Relaxed surfaces of Th2HgPb5 (Pbam)

Miller indices refer to the conventional cell with roughly a = 6.8 Å, b = 13.7 Å, c = 4.9 Å. A slab's termination, or an adsorbate's site, needn't be the most stable one. Unless it was free, the lattice is the bulk crystal's, which may come from another functional.

A (201) slab with Hg5Pb23 beyond the crystal's formula (10 Hg, 48 Pb and 10 Th atoms), relaxed in r2SCAN:
68
Lattice="11.903 0 0 0 13.6986 0 0 0 27.036" pbc="T T F"
Pb 9.589 3.215 7.925
Pb 3.401 3.373 7.926
Pb 0.514 1.765 8.047
Pb 9.844 9.918 7.996
Hg 10.521 12.91 7.99
Pb 0.758 8.201 8.149
Pb 4.292 10.351 8.066
Pb 4.316 0.234 8.178
Hg 4.017 6.915 8.159
Pb 6.977 12.169 8.239
Pb 10.156 6.272 8.625
Pb 5.894 3.332 10.259
Pb 8.769 1.555 10.444
Pb 11.492 3.64 10.531
Pb 0.027 10.275 10.499
Pb 2.958 12.056 10.496
Pb 2.823 5.142 10.638
Pb 8.929 8.347 10.749
Pb 6.074 10.119 10.676
Pb 11.846 0.002 10.802
Pb 6.158 6.679 10.794
Th 3.024 8.596 10.845
Hg 5.942 13.618 10.792
Th 2.666 1.788 10.882
Hg 0.082 6.93 10.94
Th 9.01 11.812 11.059
Pb 7.852 3.505 13.03
Pb 4.914 1.61 13.256
Pb 10.696 5.339 13.419
Hg 1.958 0 13.518
Pb 7.909 0 13.518
Th 10.758 1.854 13.507
Th 4.831 4.94 13.477
Pb 1.958 6.849 13.518
Hg 7.909 6.849 13.518
Pb 2.094 10.276 13.477
Th 5.06 11.844 13.529
Pb 1.822 3.423 13.559
Pb 5.122 8.359 13.617
Th 10.988 8.758 13.559
Pb 10.904 12.089 13.78
Pb 7.966 10.194 14.006
Th 6.808 1.886 15.977
Hg 3.833 6.769 16.096
Hg 9.877 0.08 16.244
Th 0.892 5.103 16.191
Pb 9.66 7.02 16.242
Th 1.25 11.911 16.154
Pb 3.973 13.697 16.233
Pb 6.89 5.351 16.287
Pb 9.744 3.579 16.359
Pb 1.092 8.556 16.398
Pb 0.957 1.643 16.54
Pb 3.888 3.424 16.537
Pb 4.326 10.058 16.505
Pb 7.05 12.144 16.592
Pb 9.925 10.366 16.777
Pb 5.663 7.427 18.411
Pb 8.841 1.53 18.797
Pb 3.158 5.497 18.887
Hg 11.802 6.783 18.877
Pb 11.503 13.465 18.858
Hg 5.297 0.789 19.046
Pb 11.527 3.348 18.97
Pb 5.975 3.781 19.04
Pb 3.401 11.934 18.989
Pb 0.515 10.325 19.11
Pb 6.23 10.484 19.111

A (201) slab (8 Hg, 40 Pb and 16 Th atoms), relaxed in r2SCAN:
64
Lattice="11.903 0 0 0 13.6986 0 0 0 24.2459" pbc="T T F"
Pb 8.85 1.623 7.74
Pb 5.822 3.39 7.746
Pb 11.773 3.459 7.746
Pb 2.898 5.227 7.74
Pb 11.858 0.05 7.821
Pb 5.907 6.8 7.821
Pb 9.034 8.478 7.805
Pb 11.901 10.241 7.794
Pb 5.95 10.307 7.794
Pb 3.082 12.07 7.805
Hg 11.897 6.886 7.898
Hg 5.946 13.662 7.898
Th 2.851 1.779 8.149
Th 8.803 5.07 8.149
Th 3.024 8.648 8.21
Th 8.976 11.9 8.21
Hg 7.904 6.897 10.615
Hg 1.952 13.651 10.615
Pb 7.942 0.012 10.714
Pb 4.903 1.675 10.655
Pb 7.85 3.377 10.659
Pb 1.898 3.473 10.659
Pb 10.855 5.174 10.655
Pb 1.991 6.837 10.714
Pb 5.009 8.5 10.738
Pb 7.92 10.135 10.683
Pb 1.968 10.413 10.683
Pb 10.96 12.048 10.738
Th 10.876 1.74 10.813
Th 4.925 5.109 10.813
Th 10.938 8.596 10.882
Th 4.987 11.952 10.882
Th 6.854 1.747 13.364
Th 0.902 5.103 13.364
Th 6.916 8.589 13.433
Th 0.964 11.958 13.433
Pb 0.88 1.65 13.508
Pb 6.832 5.199 13.508
Pb 9.85 6.862 13.532
Pb 3.898 13.686 13.532
Hg 9.888 0.047 13.631
Pb 9.872 3.285 13.563
Pb 3.921 3.564 13.563
Hg 3.937 6.802 13.631
Pb 0.986 8.524 13.591
Pb 9.942 10.226 13.587
Pb 3.991 10.322 13.587
Pb 6.937 12.024 13.591
Th 2.865 1.799 16.036
Th 8.816 5.05 16.036
Th 3.038 8.628 16.097
Th 8.989 11.919 16.097
Hg 5.895 0.037 16.348
Hg 11.846 6.813 16.348
Pb 8.758 1.629 16.441
Pb 2.807 5.22 16.441
Pb 5.934 6.899 16.425
Pb 11.885 13.649 16.425
Pb 5.891 3.392 16.452
Pb 11.842 3.457 16.452
Pb 8.942 8.472 16.506
Pb 0.067 10.24 16.5
Pb 6.018 10.308 16.5
Pb 2.99 12.076 16.506

A (201) slab with Hg8Pb16 beyond the crystal's formula (14 Hg, 46 Pb and 12 Th atoms), relaxed in r2SCAN:
72
Lattice="11.903 0 0 0 13.6986 0 0 0 32.4312" pbc="T T F"
Hg 3.008 8.864 10.118
Hg 8.959 11.684 10.118
Pb 8.826 0.963 10.542
Pb 2.874 5.887 10.542
Hg 0.034 7.092 10.729
Pb 9.126 8.603 10.653
Pb 6.001 10.088 10.66
Pb 0.05 10.46 10.66
Pb 3.175 11.945 10.653
Hg 5.985 13.456 10.729
Pb 6.13 6.897 10.847
Pb 0.178 13.651 10.847
Pb 1.808 3.375 13.073
Pb 7.759 3.474 13.073
Pb 4.809 1.673 13.176
Pb 10.76 5.176 13.176
Pb 7.996 10.243 13.342
Pb 2.044 10.305 13.342
Hg 2.05 0.001 13.401
Th 10.71 1.754 13.441
Th 4.758 5.095 13.441
Hg 8.001 6.848 13.401
Pb 1.949 6.866 13.422
Pb 5.026 8.511 13.399
Pb 10.978 12.037 13.399
Pb 7.9 13.681 13.422
Th 10.984 8.646 13.708
Th 5.032 11.902 13.708
Pb 0.88 1.72 15.993
Pb 3.833 3.392 16.008
Pb 9.785 3.458 16.008
Pb 6.832 5.129 15.993
Th 6.837 1.715 16.127
Th 0.885 5.134 16.127
Pb 3.931 0 16.216
Hg 9.883 0 16.216
Hg 3.931 6.849 16.216
Pb 9.883 6.849 16.216
Th 6.977 8.564 16.304
Th 1.026 11.984 16.304
Pb 1.03 8.57 16.439
Pb 9.981 10.241 16.423
Pb 4.029 10.307 16.423
Pb 6.982 11.978 16.439
Th 2.83 1.796 18.723
Th 8.782 5.053 18.723
Hg 5.813 -0.001 19.03
Pb 11.865 0.017 19.009
Pb 8.787 1.662 19.033
Pb 2.836 5.188 19.033
Pb 5.913 6.832 19.009
Hg 11.764 6.851 19.03
Th 3.104 8.603 18.99
Th 9.055 11.945 18.99
Pb 5.818 3.394 19.09
Pb 11.77 3.455 19.09
Pb 9.005 8.522 19.255
Pb 3.054 12.026 19.255
Pb 0.103 10.225 19.359
Pb 6.054 10.323 19.359
Pb 7.684 0.048 21.584
Pb 1.733 6.802 21.584
Hg 1.877 0.243 21.702
Hg 7.829 6.607 21.702
Pb 4.688 1.753 21.778
Pb 7.813 3.238 21.771
Pb 1.861 3.611 21.771
Pb 10.639 5.096 21.778
Pb 4.988 7.812 21.889
Pb 10.94 12.736 21.889
Hg 10.806 2.015 22.313
Hg 4.855 4.834 22.313

A (201) slab with Hg6Pb30 beyond the crystal's formula (10 Hg, 50 Pb and 8 Th atoms), relaxed in r2SCAN:
68
Lattice="11.903 0 0 0 13.6986 0 0 0 27.036" pbc="T T F"
Pb 3.655 3.449 7.842
Pb 9.536 3.147 7.95
Pb 6.736 4.951 7.884
Pb 0.598 1.762 8.05
Pb 3.944 10.517 8.014
Pb 9.769 10.032 8.09
Pb 6.902 11.966 8.132
Hg 10.217 13.156 8.113
Pb 0.645 8.173 8.209
Pb 4.342 0.372 8.294
Pb 9.85 6.294 8.721
Hg 3.547 7.82 9.307
Pb 5.865 3.159 10.326
Pb 8.842 1.546 10.532
Pb 11.516 3.693 10.522
Pb 2.882 5.166 10.508
Pb 0.047 10.221 10.545
Pb 6.137 6.532 10.583
Pb 5.869 10.125 10.597
Pb 2.982 12.055 10.557
Pb 8.876 8.434 10.843
Hg 6.025 13.502 10.798
Pb 11.886 13.677 10.784
Th 2.682 1.84 10.903
Hg 0.061 6.935 10.983
Th 8.987 11.836 11.052
Pb 7.932 3.572 13.066
Pb 4.861 1.59 13.341
Pb 2.106 10.181 13.296
Th 4.836 4.965 13.383
Hg 1.958 0 13.518
Pb 7.909 0 13.518
Th 10.819 1.842 13.517
Pb 1.958 6.849 13.518
Hg 7.909 6.849 13.518
Pb 4.991 8.393 13.46
Th 5 11.856 13.519
Pb 10.828 5.306 13.576
Pb 1.81 3.517 13.74
Th 10.982 8.734 13.653
Pb 10.958 12.109 13.695
Pb 7.887 10.127 13.97
Th 6.831 1.863 15.984
Hg 3.854 6.764 16.053
Th 1.234 11.858 16.133
Hg 9.793 0.196 16.238
Pb 6.942 5.264 16.193
Pb 3.933 0.021 16.252
Pb 9.95 3.574 16.439
Pb 0.933 1.644 16.479
Pb 3.869 3.478 16.491
Pb 9.682 7.167 16.453
Pb 1.034 8.532 16.528
Pb 4.302 10.006 16.514
Pb 6.976 12.153 16.504
Pb 9.954 10.54 16.71
Hg 0.369 5.878 17.729
Pb 5.969 7.405 18.315
Pb 11.476 13.326 18.742
Pb 3.27 5.526 18.827
Hg 5.602 0.543 18.923
Pb 8.917 1.732 18.904
Pb 6.05 3.667 18.946
Pb 11.875 3.181 19.022
Pb 3.318 11.937 18.986
Pb 6.283 10.552 19.086
Pb 9.082 8.748 19.152
Pb 0.261 10.25 19.194

A (201) slab with N added as an adsorbate (6 Hg, 1 N, 30 Pb and 12 Th atoms), relaxed in RPBE with the first 26 atoms held:
49
Lattice="12.0976 0 0 0 13.9075 0 0 0 21.5181" pbc="T T F"
Hg 6.037 0.018 6.518
Pb 9.013 1.664 6.494
Pb 5.926 3.452 6.461
Pb 11.975 3.502 6.461
Pb 2.965 5.29 6.494
Hg 12.086 6.935 6.518
Pb 9.099 8.625 6.546
Pb 6.042 10.438 6.493
Pb 12.091 10.423 6.493
Pb 3.05 12.236 6.546
Pb 12.065 0.042 6.601
Pb 6.016 6.912 6.601
Th 2.913 1.811 6.907
Th 8.962 5.143 6.907
Th 3.051 8.768 6.953
Th 9.1 12.093 6.953
Hg 1.98 0 9.509
Pb 8.029 0 9.509
Pb 4.947 1.734 9.479
Th 11.002 1.748 9.542
Pb 1.935 3.424 9.508
Pb 7.984 3.53 9.508
Th 4.954 5.206 9.542
Pb 10.996 5.22 9.479
Pb 1.98 6.954 9.509
Hg 8.029 6.954 9.509
Th 11.067 8.617 9.456
Pb 5.013 8.703 9.545
Pb 7.995 10.351 9.474
Pb 10.989 12.014 9.463
Th 4.963 12.2 9.457
Pb 1.952 10.496 9.685
N 12.013 0.665 11.224
Th 0.899 5.278 12.047
Th 6.872 1.874 12.08
Th 7.022 8.752 12.098
Th 0.587 12.712 12.097
Pb 3.845 0.08 12.441
Pb 9.988 7.057 12.445
Pb 3.905 3.587 12.516
Pb 9.91 3.61 12.459
Pb 6.919 5.32 12.511
Hg 3.928 7.072 12.497
Pb 0.874 8.781 12.529
Pb 9.98 10.53 12.493
Pb 6.794 12.24 12.476
Pb 3.921 10.507 12.591
Pb 0.83 2.009 13.075
Hg 9.567 0.084 13.191

A (201) slab (6 Hg, 30 Pb and 12 Th atoms), relaxed in RPBE with the first 26 atoms held:
48
Lattice="12.0976 0 0 0 13.9075 0 0 0 21.5181" pbc="T T F"
Hg 6.037 0.018 6.518
Pb 9.013 1.664 6.494
Pb 5.926 3.452 6.461
Pb 11.975 3.502 6.461
Pb 2.965 5.29 6.494
Hg 12.086 6.935 6.518
Pb 9.099 8.625 6.546
Pb 6.042 10.438 6.493
Pb 12.091 10.423 6.493
Pb 3.05 12.236 6.546
Pb 12.065 0.042 6.601
Pb 6.016 6.912 6.601
Th 2.913 1.811 6.907
Th 8.962 5.143 6.907
Th 3.051 8.768 6.953
Th 9.1 12.093 6.953
Hg 1.98 0 9.509
Pb 8.029 0 9.509
Pb 4.947 1.734 9.479
Th 11.002 1.748 9.542
Pb 1.935 3.424 9.508
Pb 7.984 3.53 9.508
Th 4.954 5.206 9.542
Pb 10.996 5.22 9.479
Pb 1.98 6.954 9.509
Hg 8.029 6.954 9.509
Pb 5.057 8.686 9.54
Th 11.11 8.704 9.478
Pb 8.073 10.372 9.504
Pb 2.024 10.492 9.503
Th 5.062 12.155 9.479
Pb 11.104 12.174 9.542
Th 6.955 1.822 12.065
Th 0.903 5.131 12.064
Th 7.089 8.77 12.107
Th 1.04 12.095 12.106
Pb 10.025 7.001 12.404
Pb 3.975 13.862 12.402
Pb 0.888 1.673 12.479
Pb 3.953 3.474 12.526
Pb 10.001 3.481 12.529
Pb 6.937 5.286 12.474
Hg 3.964 6.974 12.5
Pb 0.987 8.607 12.526
Pb 4.079 10.407 12.55
Pb 10.128 10.459 12.549
Pb 7.038 12.253 12.527
Hg 9.996 13.904 12.514

A (041) slab with N added as an adsorbate (6 Hg, 1 N, 30 Pb and 12 Th atoms), relaxed in RPBE with the first 32 atoms held:
49
Lattice="6.9592 0 0 0 24.1889 0 0 0 21.4236" pbc="T T F"
Pb 0.032 1.954 6.401
Pb 3.573 8.002 6.442
Pb 3.447 14.048 6.401
Pb 6.866 20.096 6.442
Pb 1.88 4.985 6.452
Pb 5.305 11.111 6.491
Pb 1.6 17.08 6.452
Pb 5.134 23.206 6.491
Hg 3.481 1.98 6.571
Pb 0.121 8.037 6.561
Hg 6.958 14.074 6.571
Pb 3.359 20.131 6.561
Th 5.347 5.035 6.902
Th 1.836 11.007 6.865
Th 5.091 17.129 6.902
Th 1.644 23.101 6.865
Th 5.293 0.997 9.425
Pb 0.115 3.925 9.443
Th 5.146 13.091 9.425
Pb 3.365 16.019 9.443
Pb 1.804 0.888 9.456
Pb 3.595 4.021 9.481
Th 1.814 6.949 9.499
Pb 5.284 7.058 9.467
Hg 0 10.02 9.462
Pb 3.48 10.02 9.462
Pb 1.676 12.982 9.456
Pb 6.844 16.116 9.481
Th 1.666 19.044 9.499
Pb 5.155 19.153 9.467
Pb 0 22.115 9.462
Hg 3.48 22.115 9.462
N 2.65 7.521 11.476
Th 1.736 2.79 12.025
Th 1.584 14.983 12.011
Th 5.29 21.08 12.059
Th 4.414 8.628 12.152
Pb 6.641 11.819 12.282
Pb 3.537 24.011 12.332
Pb 5.215 2.892 12.435
Hg 3.458 17.983 12.367
Pb 1.801 20.954 12.441
Hg 6.616 5.84 12.54
Pb 3.169 11.936 12.487
Pb 5.041 14.968 12.48
Pb 6.876 18.027 12.514
Pb 0.034 24.043 12.501
Pb 1.079 8.777 13.01
Pb 3.114 5.703 13.15

A (041) slab with N added as an adsorbate (6 Hg, 1 N, 30 Pb and 12 Th atoms), relaxed in RPBE with the first 32 atoms held:
49
Lattice="6.9592 0 0 0 24.1889 0 0 0 21.4236" pbc="T T F"
Pb 0.032 1.954 6.401
Pb 3.573 8.002 6.442
Pb 3.447 14.048 6.401
Pb 6.866 20.096 6.442
Pb 1.88 4.985 6.452
Pb 5.305 11.111 6.491
Pb 1.6 17.08 6.452
Pb 5.134 23.206 6.491
Hg 3.481 1.98 6.571
Pb 0.121 8.037 6.561
Hg 6.958 14.074 6.571
Pb 3.359 20.131 6.561
Th 5.347 5.035 6.902
Th 1.836 11.007 6.865
Th 5.091 17.129 6.902
Th 1.644 23.101 6.865
Th 5.293 0.997 9.425
Pb 0.115 3.925 9.443
Th 5.146 13.091 9.425
Pb 3.365 16.019 9.443
Pb 1.804 0.888 9.456
Pb 3.595 4.021 9.481
Th 1.814 6.949 9.499
Pb 5.284 7.058 9.467
Hg 0 10.02 9.462
Pb 3.48 10.02 9.462
Pb 1.676 12.982 9.456
Pb 6.844 16.116 9.481
Th 1.666 19.044 9.499
Pb 5.155 19.153 9.467
Pb 0 22.115 9.462
Hg 3.48 22.115 9.462
N 2.521 19.949 11.335
Th 1.849 2.926 12.013
Th 1.533 14.916 12.045
Th 5.116 8.992 12.06
Th 4.357 20.708 12.128
Hg 6.939 5.891 12.366
Pb 1.634 8.849 12.433
Pb 6.804 11.946 12.359
Pb 6.853 24.008 12.414
Pb 3.371 24.05 12.415
Pb 5.33 2.893 12.478
Pb 3.527 5.95 12.525
Pb 3.339 11.953 12.482
Pb 5.013 14.89 12.482
Pb 6.604 17.933 12.465
Pb 1.101 20.91 13.081
Hg 3.14 17.63 13.275

A (041) slab (6 Hg, 30 Pb and 12 Th atoms), relaxed in RPBE with the first 32 atoms held:
48
Lattice="6.9592 0 0 0 24.1889 0 0 0 21.4236" pbc="T T F"
Pb 0.032 1.954 6.401
Pb 3.573 8.002 6.442
Pb 3.447 14.048 6.401
Pb 6.866 20.096 6.442
Pb 1.88 4.985 6.452
Pb 5.305 11.111 6.491
Pb 1.6 17.08 6.452
Pb 5.134 23.206 6.491
Hg 3.481 1.98 6.571
Pb 0.121 8.037 6.561
Hg 6.958 14.074 6.571
Pb 3.359 20.131 6.561
Th 5.347 5.035 6.902
Th 1.836 11.007 6.865
Th 5.091 17.129 6.902
Th 1.644 23.101 6.865
Th 5.293 0.997 9.425
Pb 0.115 3.925 9.443
Th 5.146 13.091 9.425
Pb 3.365 16.019 9.443
Pb 1.804 0.888 9.456
Pb 3.595 4.021 9.481
Th 1.814 6.949 9.499
Pb 5.284 7.058 9.467
Hg 0 10.02 9.462
Pb 3.48 10.02 9.462
Pb 1.676 12.982 9.456
Pb 6.844 16.116 9.481
Th 1.666 19.044 9.499
Pb 5.155 19.153 9.467
Pb 0 22.115 9.462
Hg 3.48 22.115 9.462
Th 1.863 2.912 12.022
Th 1.615 15.007 12.022
Th 5.13 9.03 12.061
Th 5.305 21.126 12.059
Hg 6.944 5.962 12.371
Pb 1.651 8.925 12.434
Pb 6.838 12.012 12.356
Hg 3.478 18.055 12.359
Pb 1.819 21.02 12.44
Pb 3.597 24.101 12.357
Pb 5.358 2.967 12.478
Pb 3.508 5.991 12.523
Pb 3.382 12.032 12.48
Pb 5.079 15.061 12.479
Pb 6.919 18.088 12.517
Pb 0.095 24.128 12.477
